Relaxed structures: amorphous Ge27Sb15Se29Te29

A learned potential made each cell by melting and quenching, and DFT then relaxed it at 0 K.

A cell of the glass, with its volume free (Ge26Sb14Se28Te28), relaxed in r2SCAN+rVV10:
96
Lattice="14.3425 0 0 0 14.3425 0 0 0 14.3425" pbc="T T T"
Se 7.489 1.906 0.089
Se 9.088 5.249 0.085
Ge 7.018 7.686 0.229
Se 4.977 9.363 0.289
Ge 12.494 12.635 0.333
Te 8.159 11.952 0.571
Te 0.836 7.951 0.798
Se 12.745 4.257 0.937
Se 11.216 0.045 1.273
Ge 6.054 14.313 1.275
Ge 2.8 6.298 1.405
Sb 10.924 6.581 1.503
Ge 8.188 3.584 1.6
Se 12.108 10.6 1.604
Se 1.559 12.43 1.745
Se 4.021 1.48 1.865
Se 1.995 4.194 2.129
Te 8.866 8.669 2.069
Ge 14.165 4.836 2.816
Se 6.38 4.445 2.882
Ge 3.098 13.923 2.872
Te 10.325 2.981 2.999
Se 4.769 12.221 3.017
Ge 9.973 11.093 3.169
Te 4.274 7.408 3.36
Sb 14.235 0.86 3.52
Te 13.909 7.309 3.477
Te 8.403 14.189 3.563
Te 10.114 5.481 4.071
Sb 5.945 2.309 4.396
Se 6.981 10.45 4.557
Ge 6.487 12.777 4.669
Te 13.618 3.302 4.839
Ge 2.096 8.807 4.768
Se 1.992 0.073 4.917
Te 12.457 13.756 5.141
Se 10.957 9.902 5.173
Ge 3.967 5.822 5.475
Sb 9.954 1.232 5.635
Te 3.512 3.314 5.632
Sb 8.704 8.844 5.788
Se 14.249 10.555 6.038
Se 1.925 6.814 6.448
Se 5.397 14.043 6.355
Te 7.744 3.13 6.502
Se 3.768 9.989 6.469
Sb 12.797 6.591 6.967
Te 5.824 6.684 7.066
Ge 13.836 0.595 7.306
Te 9.348 13.397 7.39
Se 10.275 6.719 7.529
Ge 1.802 10.794 7.487
Ge 13.401 9.092 7.778
Te 11.783 2.451 8.042
Ge 7.193 0.905 8.062
Ge 3.403 7.804 8.326
Te 7.974 9.776 8.395
Se 2.179 12.929 8.41
Ge 0.976 3.855 8.608
Ge 5.322 4.394 8.624
Sb 4.731 12.58 8.793
Se 13.174 13.21 8.873
Se 11.72 10.084 9.12
Se 1.04 9.242 9.169
Ge 10.033 8.41 9.259
Te 4.446 0.983 9.585
Te 13.591 5.824 9.642
Sb 10.5 0.458 9.663
Te 2.979 5.25 9.836
Ge 11.178 4.446 10.101
Se 0.823 2.013 10.343
Te 8.602 2.482 10.27
Sb 5.904 7.954 10.737
Te 6.721 5.26 10.891
Se 4.289 10.714 10.886
Te 7.771 12.998 10.898
Ge 13.321 0.162 10.998
Sb 9.769 6.905 11.502
Sb 6.362 0.967 11.69
Te 1.068 12.763 11.816
Se 11.934 3.353 12.148
Te 11.39 12.086 12.345
Te 1.788 8.343 12.379
Se 7.924 8.852 12.355
Sb 1.672 2.695 12.78
Ge 6.311 11.413 12.756
Ge 4.284 7.834 12.89
Te 11.946 7.947 12.895
Ge 2.896 10.955 12.939
Sb 13.906 4.853 12.953
Te 4.613 13.464 13.43
Sb 9.51 14.02 13.529
Te 4.386 5.431 13.878
Ge 10.313 10.013 14.135
Ge 0.465 13.429 14.22
Se 14.325 1.403 14.264

A cell of the glass, with its volume free (Ge27Sb16Se29Te29), relaxed in r2SCAN+rVV10:
101
Lattice="14.6274 0 0 0 14.6274 0 0 0 14.6274" pbc="T T T"
Te 14.245 2.179 0.57
Ge 14.282 7.578 1.046
Se 10.652 1.027 1.061
Se 3.242 0.427 1.356
Te 13.546 12.549 1.353
Ge 6.995 4.779 1.603
Te 9.425 11.387 1.633
Se 9.394 4.399 1.682
Ge 12.875 0.422 1.838
Se 3.08 4.379 1.891
Te 13.427 5.276 2.136
Te 2.814 11.403 2.059
Ge 11.894 10.053 2.181
Te 6.416 2.279 2.304
Sb 5.14 12.948 2.79
Te 10.375 7.717 2.941
Se 0.082 8.9 2.917
Sb 3.707 2.211 3.225
Ge 10.214 1.361 3.439
Ge 3.713 9.097 3.393
Te 6.533 6.436 3.537
Sb 1.539 5.585 3.586
Sb 0.535 12.128 3.727
Te 6.166 10.394 3.9
Ge 9.361 3.672 3.976
Se 1.008 14.598 4.022
Se 12.482 0.914 4.15
Te 8.815 13.868 4.132
Sb 12.557 6.755 4.422
Se 11.632 10.609 4.661
Se 4.478 14.093 5.011
Se 0.769 3.612 5.148
Sb 6.863 3.986 5.088
Ge 9.393 9.268 5.076
Te 11.317 4.407 5.526
Te 2.737 9.953 5.805
Sb 10.936 12.905 5.798
Se 3.474 6.066 5.896
Ge 1.686 0.638 6.357
Ge 5.334 10.678 6.511
Ge 6.439 13.411 6.474
Te 7.878 1.225 6.636
Ge 2.438 4.087 6.783
Se 4.335 2.68 7.02
Te 10.356 7.614 7.012
Se 6.197 8.382 6.999
Se 13.663 11.446 7.246
Te 8.842 11.58 7.203
Se 7.689 4.967 7.424
Te 13.77 0.837 7.538
Te 0.053 7.453 7.491
Ge 2.822 7.872 7.598
Se 2.285 13.335 7.798
Sb 5.335 4.834 8.435
Ge 0.036 13.26 8.472
Ge 14.44 9.714 8.68
Sb 10.788 0.785 8.783
Se 5.511 13.848 8.919
Sb 9.828 9.539 8.961
Ge 6.915 1.165 9.057
Te 1.558 4.194 9.23
Ge 7.191 8.743 9.16
Se 1.948 10.363 9.578
Se 11.663 3.072 9.768
Sb 2.806 1.821 10.341
Se 7.126 6.686 10.443
Se 5.716 10.214 10.36
Sb 7.368 12.221 10.376
Se 8.733 0.681 10.527
Ge 9.399 4.108 10.549
Se 12.927 9.817 10.505
Te 5.698 2.936 10.6
Sb 13.372 5.874 10.568
Te 11.518 13.437 10.703
Te 10.64 6.622 10.945
Sb 14.275 13.079 11.104
Se 0.076 1.019 11.295
Te 3.265 6.767 11.368
Ge 1.758 8.903 11.473
Ge 14.059 8.139 11.868
Te 9.591 10.946 12.236
Ge 11.994 2.365 12.28
Te 3.88 13.672 12.603
Se 13.417 4.433 12.787
Ge 6.372 7.422 12.782
Ge 6.306 12.777 12.804
Te 2.644 2.83 13.018
Se 9.731 3.518 12.975
Se 2.66 10.115 13.271
Ge 11.072 5.612 13.543
Ge 1.133 0.601 13.624
Te 6.007 4.883 13.812
Sb 3.615 7.779 14.013
Te 12.635 8.769 14.016
Ge 4.698 1.187 14.079
Sb 10.163 13.183 14.078
Te 7.676 14.572 14.113
Se 1.232 6.572 14.229
Se 6.056 10.818 14.234
Ge 8.316 10.059 14.299
Te 8.507 7.52 14.457

A cell of the glass, with its volume free (Ge27Sb14Se29Te29), relaxed in r2SCAN+rVV10:
99
Lattice="14.5401 0 0 0 14.5401 0 0 0 14.5401" pbc="T T T"
Ge 7.505 11.548 0.094
Se 9.54 2.843 0.255
Sb 7.96 6.159 0.503
Se 5.918 7.907 0.775
Se 1.956 12.479 1.121
Te 12.465 9.128 1.252
Ge 13.841 1.02 1.793
Te 6.214 4.047 1.988
Se 12.545 4.629 2.148
Te 8.449 10.409 2.232
Ge 8.263 2.432 2.253
Se 11.729 0.104 2.485
Te 7.22 0.066 2.553
Te 9.535 6.724 2.571
Te 4.506 10.996 2.637
Ge 1.348 14.299 2.573
Sb 13.572 11.577 2.914
Ge 14.038 3.043 3.157
Se 3.412 0.744 3.323
Se 3.247 7.233 3.353
Te 1.969 3.815 3.471
Sb 0.793 6.422 3.809
Ge 9.319 12.912 3.83
Se 9.599 3.242 4.021
Ge 2.969 9.502 4.112
Ge 11.095 1.413 4.434
Te 6.718 6.843 4.45
Sb 6.497 9.994 4.407
Te 0.389 9.613 4.517
Se 0.596 13.259 4.516
Se 11.723 11.33 4.819
Sb 3.878 13.663 5.348
Sb 6.589 0.265 5.495
Te 13.176 2.474 5.521
Ge 11.5 8.268 5.455
Se 7.554 12.345 5.586
Se 11.167 5.734 5.917
Se 10.045 0.022 5.98
Te 4.781 3.859 6.246
Se 4.075 9.777 6.212
Sb 4.554 6.972 6.354
Se 9.341 9.145 6.537
Sb 12.63 13.173 6.5
Te 0.926 6.185 6.629
Sb 1.976 3.469 6.748
Sb 8.339 6.656 6.962
Te 0.384 11.628 7.61
Te 2.93 0.456 7.708
Te 8.206 3.34 7.88
Te 13.01 8.52 7.88
Ge 11.816 6.196 8.125
Se 6.218 7.354 8.389
Te 6.933 14.208 8.531
Se 11.358 12.368 8.712
Ge 5.713 3.989 8.821
Ge 10.505 9.311 8.913
Ge 5.041 1.492 9.006
Se 12.905 4.109 8.983
Te 5.373 12.019 9.359
Se 2.286 3.686 9.515
Se 9.964 6.746 9.512
Te 2.975 9.518 9.613
Ge 13.597 12.492 9.615
Sb 3.163 6.537 9.753
Te 14.195 0.495 10.083
Ge 9.155 3.448 10.304
Te 0.501 6.909 10.635
Ge 0.277 4.198 10.888
Ge 11.583 3.519 10.959
Se 8.67 11.16 10.967
Se 8.549 1.375 11.439
Te 4.492 0.942 11.56
Se 5.88 9.199 11.623
Se 12.438 9.254 11.607
Ge 13.978 11.056 11.601
Ge 1.819 10.38 11.724
Sb 6.371 13.328 11.748
Se 7.895 4.857 11.75
Se 2.631 12.615 11.765
Sb 12.131 0.979 11.903
Te 4.334 5.595 12.177
Sb 10.609 12.149 12.37
Te 11.833 5.421 12.785
Ge 7.808 9.882 12.814
Ge 7.827 2.888 13.115
Se 9.421 8.169 13.161
Ge 4.774 7.881 13.256
Ge 0.16 7.386 13.375
Se 13.63 12.549 13.469
Te 1.622 1.525 13.574
Ge 1.33 13.45 13.566
Ge 11.182 9.804 13.672
Te 2.374 9.025 13.939
Ge 13.624 1.818 14.023
Se 5.335 12.325 14.002
Te 5.474 2.514 14.197
Te 1.321 5.129 14.292
Te 9.152 13.542 14.295
Ge 13.438 4.239 14.492

A cell of the glass, with its volume free (Ge27Sb16Se29Te29), relaxed in r2SCAN+rVV10:
101
Lattice="14.6715 0 0 0 14.6715 0 0 0 14.6715" pbc="T T T"
Te 11.301 1.706 0.014
Se 8.018 14.528 0.237
Sb 11.387 7.194 0.54
Se 3.385 14.148 0.575
Te 6.072 8.451 1.222
Sb 6.943 11.098 1.208
Se 0.062 11.902 1.182
Ge 2.044 6.68 1.434
Te 9.571 5.144 1.519
Se 5.74 2.221 1.688
Ge 14.496 5.644 1.715
Sb 3.163 2.704 1.982
Ge 9.549 1.079 2.074
Te 10.292 9.327 2.238
Sb 1.115 14.091 2.187
Se 2.129 8.928 2.325
Sb 5.409 14.355 2.286
Te 11.149 13.516 2.421
Se 13.008 7.286 2.545
Te 3.872 5.34 2.648
Te 14.574 3.321 2.877
Ge 4.369 8.964 3.148
Te 4.689 11.445 3.874
Se 6.84 5.759 4.118
Sb 9.355 6.451 4.094
Se 11.274 2.387 4.519
Sb 10.074 11.95 4.569
Sb 2.136 12.795 4.601
Te 14.2 0.023 4.739
Te 3.944 0.405 4.671
Te 14.158 10.577 4.656
Te 7.955 13.898 4.67
Se 1.689 7.154 4.992
Ge 5.6 7.624 4.987
Se 7.857 2.712 5.192
Ge 9.806 4.1 5.393
Te 7.484 9.413 5.368
Se 12.813 5.898 5.48
Sb 13.526 3.392 5.56
Ge 1.03 9.115 6.217
Ge 13.582 12.652 6.198
Ge 9.313 1.058 6.38
Te 2.5 3.545 6.52
Ge 8.936 7.521 6.664
Se 11.28 12.819 6.757
Ge 2.634 6.105 6.881
Se 10.966 8.793 6.852
Se 3.031 10.119 6.934
Sb 6.041 13.648 6.868
Se 4.906 6.814 7.178
Ge 6.501 3.617 7.71
Te 10.52 3.813 7.975
Sb 12.34 6.294 8.015
Ge 6.201 10.288 7.963
Se 14.366 8.502 8.132
Se 7.968 12.159 8.146
Sb 0.656 0.643 8.168
Se 0.054 12.741 8.273
Te 7.22 1.044 8.449
Ge 4.12 2.861 8.541
Ge 1.248 6.766 8.813
Te 3.391 0.322 8.949
Se 7.698 8.552 9.093
Ge 10.255 9.857 9.084
Ge 2.35 10.48 9.347
Te 14.415 4.777 9.469
Se 4.712 11.226 10.117
Sb 9.431 5.818 10.169
Se 7.323 4.167 10.253
Te 2.838 7.981 10.41
Se 11.762 8.532 10.576
Ge 7.397 12.878 10.609
Te 14.259 1.063 10.702
Te 3.314 4.204 10.788
Te 9.449 0.054 11.283
Sb 5.868 6.028 11.447
Ge 7.47 9.259 11.421
Se 8.984 11.115 11.537
Te 11.018 4.081 11.667
Ge 5.034 9.7 12.088
Ge 1.749 0.624 12.225
Se 5.599 1.085 12.195
Te 1.957 12.308 12.264
Se 12.619 12.322 12.271
Se 8.32 7.194 12.415
Sb 0.068 7.12 12.489
Ge 11.822 9.866 12.738
Ge 4.478 3.065 12.901
Ge 7.883 1.451 13.008
Te 5.689 11.959 13.46
Te 2.638 7.051 13.634
Ge 9.413 3.469 13.745
Ge 14.491 12.846 13.657
Te 6.113 4.772 13.938
Se 13.892 9.112 13.896
Sb 10.436 13.631 13.872
Se 14.623 0.501 14.033
Se 2.432 3.006 14.124
Te 13.545 4.972 14.065
Te 9.346 10.374 14.5
Ge 3.178 11.664 14.649

A cell of the glass, with its volume free (Ge27Sb14Se29Te29), relaxed in r2SCAN+rVV10:
99
Lattice="14.4551 0 0 0 14.4551 0 0 0 14.4551" pbc="T T T"
Te 4.276 2.676 0.139
Sb 6.351 7.792 0.109
Ge 10.439 1.583 0.257
Sb 9.671 11.618 0.354
Ge 6.804 2.336 0.519
Ge 13.991 10.167 0.842
Ge 13.646 13.628 0.807
Ge 5.984 12.874 0.912
Ge 2.61 11.53 1.116
Se 1.247 4.979 1.177
Ge 3.802 5.108 1.439
Se 11.751 3.231 1.678
Ge 9.557 4.491 1.748
Te 0.755 1.127 1.821
Se 6.811 5.905 1.816
Ge 12.64 8.437 1.949
Se 7.463 11.345 1.959
Te 11.019 13.942 1.988
Se 0.033 11.915 2.435
Te 10.451 9.853 2.557
Te 4.463 13.853 2.774
Te 8.012 2.467 2.855
Te 3.721 9.665 2.913
Ge 1.818 3.694 3.382
Te 10.386 6.188 3.728
Sb 12.617 1.69 3.841
Ge 7.846 6.62 3.91
Ge 12.079 11.634 4.033
Te 3.147 6.08 4.055
Te 14.151 7.817 4.085
Ge 9.076 14.424 4.243
Sb 5.383 11.581 4.391
Te 14.018 3.973 4.893
Se 7.166 8.631 4.902
Ge 1.87 10.186 4.907
Se 7.002 4.91 5.282
Se 2.956 1.624 5.435
Te 10.264 2.077 5.421
Ge 12.715 9.596 5.579
Te 6.594 14.242 5.713
Te 10.198 12.453 5.861
Te 2.004 7.73 6.133
Sb 5.557 6.866 6.239
Te 14.068 13.987 6.164
Ge 11.814 6.276 6.262
Se 3.565 11.521 6.439
Se 10.928 8.549 6.73
Sb 0.928 1.987 6.994
Ge 4.278 0.638 7.308
Ge 11.602 14.209 7.418
Se 7.522 2.65 7.649
Te -0.001 10.186 7.566
Ge 4.589 9.413 7.721
Se 3.943 4.771 7.788
Se 10.376 4.909 7.926
Se 7.781 10.879 7.897
Sb 8.038 13.519 8.143
Te 14.191 6.063 8.225
Ge 5.212 2.749 8.275
Ge 1.424 12.912 8.567
Te 6.98 6.986 8.779
Se 2.434 0.716 9.037
Sb 11.928 11.884 9.024
Ge 12.266 4.62 9.306
Ge 5.723 11.044 9.298
Se 13.084 2.347 9.372
Ge 4.604 6.291 9.642
Se 3.203 8.246 9.552
Se 5.859 13.455 9.68
Sb 8.3 3.757 9.873
Sb 14.321 8.355 9.889
Te 13.873 13.384 10.391
Se 9.512 1.465 10.46
Se 11.742 8.206 10.513
Sb 8.842 9.924 10.455
Se 2.911 11.556 10.508
Te 5.684 2.618 10.861
Te 9.808 12.535 10.942
Ge 11.574 2.29 11.236
Te 1.714 4.592 11.309
Se 6.472 10.129 11.422
Se 11.571 4.666 11.614
Ge 0.68 11.336 11.914
Te 1.552 1.972 12.144
Sb 4.471 5.005 12.075
Sb 3.784 13.289 12.233
Te 7.526 6.214 12.454
Ge 11.639 8.824 12.822
Se 12.257 0.908 13.042
Se 9.314 9.215 13.254
Te 8.497 3.718 13.367
Te 12.487 11.304 13.39
Se 1.368 13.3 13.377
Te 7.216 0.009 13.716
Se 4.657 11.391 13.925
Se 3.886 7.009 14.223
Sb 14.416 3.002 14.278
Te 12.417 6.862 14.333
Se 1.553 9.568 14.27

A cell of the glass, with its volume free (Ge27Sb16Se29Te29), relaxed in r2SCAN+rVV10:
101
Lattice="14.6808 0 0 0 14.6808 0 0 0 14.6808" pbc="T T T"
Se 0.908 7.047 0.026
Sb 12.319 12.715 0.109
Te 4.506 14.415 0.237
Ge 3.178 6.366 0.329
Sb 0.1 4.49 0.373
Te 3.351 3.754 0.59
Te 11.799 4.951 0.59
Se 10.737 0.882 0.947
Te 8.788 8.033 0.977
Te 1.47 12.924 1.646
Te 8.291 3.674 1.835
Sb 11.366 8.838 1.875
Te 10.631 11.542 2.067
Se 4.184 7.133 2.339
Sb 3.566 9.674 2.6
Se 5.969 10.717 2.739
Te 14.418 2.004 2.762
Ge 9.995 1.959 3.016
Ge 0.377 4.573 3.022
Ge 9.238 6.175 2.957
Te 7.092 0.099 3.119
Te 14.584 9.314 3.608
Sb 3.09 14.182 3.581
Ge 12.203 2.966 3.845
Ge 0.333 11.956 3.812
Ge 5.433 12.831 3.763
Ge 6.728 3.892 4.098
Se 6.998 6.498 4.091
Ge 9.489 14.306 4.16
Te 12.923 5.47 4.271
Te 12.752 13.231 4.346
Te 10.681 8.353 4.602
Ge 1.752 5.587 4.879
Se 3.562 9.257 5.21
Se 8.698 11.559 5.183
Se 4.067 5.106 5.297
Ge 1.506 8.088 5.287
Se 1.893 12.705 5.434
Se 8.8 3.631 5.487
Se 12.203 1.982 6.075
Se 1.69 2.145 6.212
Sb 11.066 10.872 6.166
Se 5.319 12.628 6.174
Sb 8.32 6.708 6.412
Se 6.741 8.815 6.662
Ge 9.254 0.033 6.757
Ge 3.671 3.301 6.827
Te 5.493 1.522 6.946
Ge 0.788 4.333 6.856
Ge 7.597 12.834 6.896
Sb 13.654 13.82 6.988
Ge 7.567 3.042 7.433
Te 14.183 11.083 7.381
Ge 13.155 3.653 7.493
Te 0.978 7.864 7.84
Te 11.657 5.649 8.062
Te 11.037 13.28 8.108
Sb 3.872 7.854 8.339
Te 10.454 8.964 8.315
Se 8.97 1.556 8.644
Te 6.895 5.252 8.563
Ge 7.947 9.512 8.569
Te 3.988 10.673 8.636
Te 2.652 4.663 8.87
Se 7.815 11.809 9.067
Te 2.126 13.947 9.193
Se 13.454 2.048 9.365
Ge 1.424 1.877 9.705
Sb 0.915 11.508 9.946
Sb 10.192 4.302 10.238
Se 7.033 8.21 10.367
Se 13.588 8.814 10.753
Ge 12.621 3.484 11.143
Te 3.06 7.823 11.245
Ge 4.085 10.277 11.212
Te 13.433 12.949 11.155
Se 5.803 13.276 11.169
Te 5.176 2.046 11.352
Se 14.236 5.232 11.469
Te 10.193 6.798 11.604
Se 9.548 14.223 11.665
Sb 6.627 10.257 12
Se 10.282 10.397 11.988
Ge 12.649 10.618 11.952
Se 1.344 2.012 12.204
Sb 3.502 14.186 12.157
Sb 3.183 3.818 12.327
Se 9.163 3.104 12.741
Te 6.464 5.32 12.664
Sb 12.882 7.099 12.658
Se 12.789 1.824 12.83
Te 2.451 11.464 12.803
Ge 7.434 14.107 12.782
Ge 4.753 7.12 13.238
Ge 10.086 12.461 13.203
Sb 6.368 1.604 13.947
Ge 9.004 5.593 13.888
Ge 11.036 2.694 14.138
Se 5.695 9.078 14.151
Se 13.407 10.413 14.211
Se 8.018 12.437 14.423
